Relaxed structures from a DFT study of interstitial H next to interstitial H in BN (P63/mmc); at the measured lattice

They can include metastable forms, forms that only their symmetry keeps from distorting, and reference structures, such as a clean host or a free molecule. Many lattices were held, and may come from another functional. Learned potentials proposed many of the starting structures, and made any amorphous part.

A supercell with the defect (84 B, 2 H and 84 N atoms, charge +1, net moment 1 μB), relaxed in HSE06:
170
Lattice="-8.764 6.5056 -6.661 -8.764 6.5056 6.661 8.764 6.5056 -6.661" pbc="T T T"
N 0.015 11.586 -11.66
B -1.234 12.312 -11.664
N -1.237 13.755 -11.662
B -6.264 9.392 -8.292
B -3.758 9.407 -8.257
B -1.253 9.391 -8.288
B 1.249 9.389 -8.327
B 3.754 9.388 -8.344
N -5.01 10.114 -8.283
N -2.507 10.115 -8.279
N -0.004 10.112 -8.317
N 2.501 10.112 -8.344
B -5.011 11.564 -8.301
B -2.507 11.563 -8.303
B -0.005 11.558 -8.334
N -6.262 12.282 -8.317
N -3.758 12.283 -8.309
N -1.255 12.282 -8.323
B -6.263 13.729 -8.321
B -3.758 13.73 -8.318
B -1.255 13.728 -8.332
N -5.01 14.451 -8.321
N -2.506 14.451 -8.324
B -5.011 15.895 -8.317
N -6.263 16.618 -8.32
N -6.246 5.081 -5
N -3.744 5.082 -4.996
N -1.242 5.081 -4.988
N 1.262 5.081 -4.987
N 3.767 5.082 -5.008
N 6.277 5.086 -5.005
B -7.497 5.804 -5
B -4.995 5.804 -4.998
B -2.494 5.804 -4.991
B 0.008 5.804 -4.986
B 2.513 5.804 -4.996
B 5.024 5.805 -5.003
N -7.498 7.249 -5.002
N 0.011 7.248 -4.986
N 2.516 7.246 -4.991
N 5.021 7.247 -4.996
N -4.995 7.25 -4.998
N -2.492 7.25 -4.992
B -8.749 7.972 -5.001
B -6.247 7.973 -5
B -3.743 7.973 -4.993
B -1.24 7.972 -4.987
B 1.262 7.966 -4.985
B 3.769 7.964 -4.992
B 6.275 7.967 -4.996
N -8.749 9.417 -5.003
N -6.246 9.418 -4.999
N -3.742 9.419 -4.994
N -1.238 9.418 -4.988
N 1.263 9.413 -4.984
N 3.769 9.412 -4.989
B -9.999 10.134 -5.005
B -7.497 10.14 -5.001
B -4.994 10.142 -4.995
B -2.491 10.142 -4.99
B 0.012 10.137 -4.988
B 2.514 10.121 -4.989
N -10 11.582 -5.013
N -7.497 11.586 -5.002
N -4.993 11.587 -4.995
N -2.49 11.587 -4.99
N 0.015 11.587 -4.996
B -8.744 12.308 -5.007
B -6.244 12.31 -4.998
B -3.743 12.31 -4.991
B -1.243 12.31 -4.99
N -8.743 13.753 -5.006
N -6.244 13.755 -4.999
N -3.743 13.755 -4.992
N -1.243 13.755 -4.986
B -9.985 14.478 -4.994
B -7.491 14.478 -5.002
B -4.994 14.478 -4.996
B -2.497 14.479 -4.989
N -10.001 15.923 -4.984
N -7.497 15.924 -4.998
N -4.995 15.924 -4.997
B -8.745 16.648 -4.994
B -6.245 16.647 -4.999
H -12.596 14.419 -3.461
B -5.012 7.219 -1.773
B -2.505 2.883 -1.675
B -0.002 2.883 -1.66
N -3.758 3.606 -1.685
N -1.253 3.606 -1.67
N 1.251 3.606 -1.654
B -6.266 5.049 -1.71
B -3.755 5.049 -1.708
B -1.252 5.051 -1.676
B 1.251 5.054 -1.658
N -7.515 5.775 -1.697
N -5.011 5.775 -1.727
N -2.506 5.774 -1.691
N -0.002 5.775 -1.668
B -7.519 7.22 -1.711
B -2.503 7.218 -1.695
B -0.002 7.22 -1.67
N -8.766 7.944 -1.686
N -6.262 7.943 -1.727
N -3.762 7.941 -1.707
N -1.255 7.943 -1.677
N 1.249 7.944 -1.665
B -11.269 9.39 -1.659
B -8.766 9.39 -1.68
B -6.263 9.394 -1.708
B -3.758 9.393 -1.696
B -1.255 9.389 -1.674
B 1.248 9.389 -1.663
N -12.522 10.114 -1.654
N -10.017 10.113 -1.662
N -7.514 10.113 -1.683
N -5.011 10.112 -1.692
N -2.508 10.111 -1.677
N -0.004 10.112 -1.666
B -7.512 11.559 -1.669
B -5.01 11.561 -1.678
B -2.507 11.559 -1.672
B -0.005 11.557 -1.662
N -8.765 12.281 -1.651
N -6.262 12.281 -1.67
N -3.759 12.281 -1.671
N -1.255 12.28 -1.666
B -6.261 13.727 -1.667
B -3.758 13.727 -1.671
B -1.256 13.726 -1.664
N -7.514 14.45 -1.657
N -5.01 14.45 -1.671
N -2.506 14.449 -1.668
B -15.031 11.555 -1.645
B -12.522 11.556 -1.631
B -10.014 11.556 -1.644
N -13.776 12.281 -1.629
N -11.269 12.281 -1.623
B -13.788 13.719 -1.596
B -11.256 13.719 -1.596
B -8.762 13.726 -1.641
N -15.027 14.448 -1.63
N -12.522 14.45 -1.602
N -10.017 14.449 -1.618
H -4.865 7.326 0.343
N -4.997 7.247 1.364
N -6.248 5.072 1.647
B -4.998 5.74 1.59
B -7.507 5.798 1.649
N -7.506 7.251 1.648
B -6.302 7.998 1.592
N -2.49 2.908 1.667
B -3.74 3.618 1.669
N -3.743 5.075 1.65
B -2.476 5.796 1.652
N -2.472 7.241 1.667
B -8.769 7.978 1.673
N -11.258 9.418 1.67
N -8.755 9.419 1.675
N -6.251 9.417 1.653
N -3.739 9.436 1.668
B -12.509 10.141 1.667
B -10.011 10.143 1.674
B -7.512 10.148 1.673
B -4.993 10.153 1.655
B -2.48 10.153 1.668
B -3.714 7.987 1.865
N -7.516 5.775 5.005
B -7.519 7.219 5.016
N -8.767 7.943 5.001
